Relaxed crystal structures

Li5Fe5Cr2O12 (C2), relaxed in r2SCAN+U:
{"group": "C2", "cell": {"a": 5.041, "b": 8.982, "c": 9.753, "beta": 101.15}, "sites": [["Li", "2a", 0, 0, 0], ["Li", "4c", 0.2468, 0.0033, 0.7546], ["Li", "4c", 0.2453, 0.8275, 0.2486], ["Fe", "2a", 0, 0.3389, 0], ["Fe", "2b", 0, 0.4914, 0.5], ["Fe", "2b", 0, 0.8364, 0.5], ["Fe", "4c", 0.2499, 0.6585, 0.7544], ["Cr", "2a", 0, 0.6687, 0], ["Cr", "2b", 0, 0.1616, 0.5], ["O", "4c", 0.1177, 0.5083, 0.8822], ["O", "4c", 0.1152, 0.0118, 0.371], ["O", "4c", 0.1252, 0.1762, 0.8811], ["O", "4c", 0.1259, 0.6602, 0.3746], ["O", "4c", 0.1234, 0.3163, 0.3786], ["O", "4c", 0.1319, 0.8197, 0.8782]]}

Mg4Fe3GaO4(BO3)4 (Pm), relaxed in r2SCAN+U:
{"group": "Pm", "cell": {"a": 9.266, "b": 3.088, "c": 9.373, "beta": 90.11}, "sites": [["Mg", "1a", 0.1023, 0, 0.1858], ["Mg", "1b", 0.3971, 0.5, 0.6848], ["Mg", "1b", 0.8977, 0.5, 0.8127], ["Mg", "1a", 0.6024, 0, 0.3148], ["Ga", "1a", 0.1174, 0, 0.5711], ["Fe", "1b", 0.3836, 0.5, 0.0708], ["Fe", "1b", 0.8862, 0.5, 0.4292], ["Fe", "1a", 0.6163, 0, 0.9282], ["B", "1a", 0.1652, 0, 0.871], ["B", "1b", 0.3315, 0.5, 0.3722], ["B", "1b", 0.8319, 0.5, 0.1284], ["B", "1a", 0.6674, 0, 0.6273], ["O", "1a", 0.0117, 0, 0.3876], ["O", "1b", 0.4914, 0.5, 0.8842], ["O", "1b", 0.9961, 0.5, 0.616], ["O", "1a", 0.5079, 0, 0.1149], ["O", "1a", 0.0213, 0, 0.8697], ["O", "1b", 0.4757, 0.5, 0.3677], ["O", "1b", 0.9762, 0.5, 0.1348], ["O", "1a", 0.5229, 0, 0.6324], ["O", "1a", 0.2409, 0, 0.0004], ["O", "1b", 0.2582, 0.5, 0.5035], ["O", "1b", 0.7596, 0.5, 0.9973], ["O", "1a", 0.7407, 0, 0.4972], ["O", "1a", 0.2428, 0, 0.7424], ["O", "1b", 0.2519, 0.5, 0.2458], ["O", "1b", 0.7521, 0.5, 0.2546], ["O", "1a", 0.7473, 0, 0.7536]]}
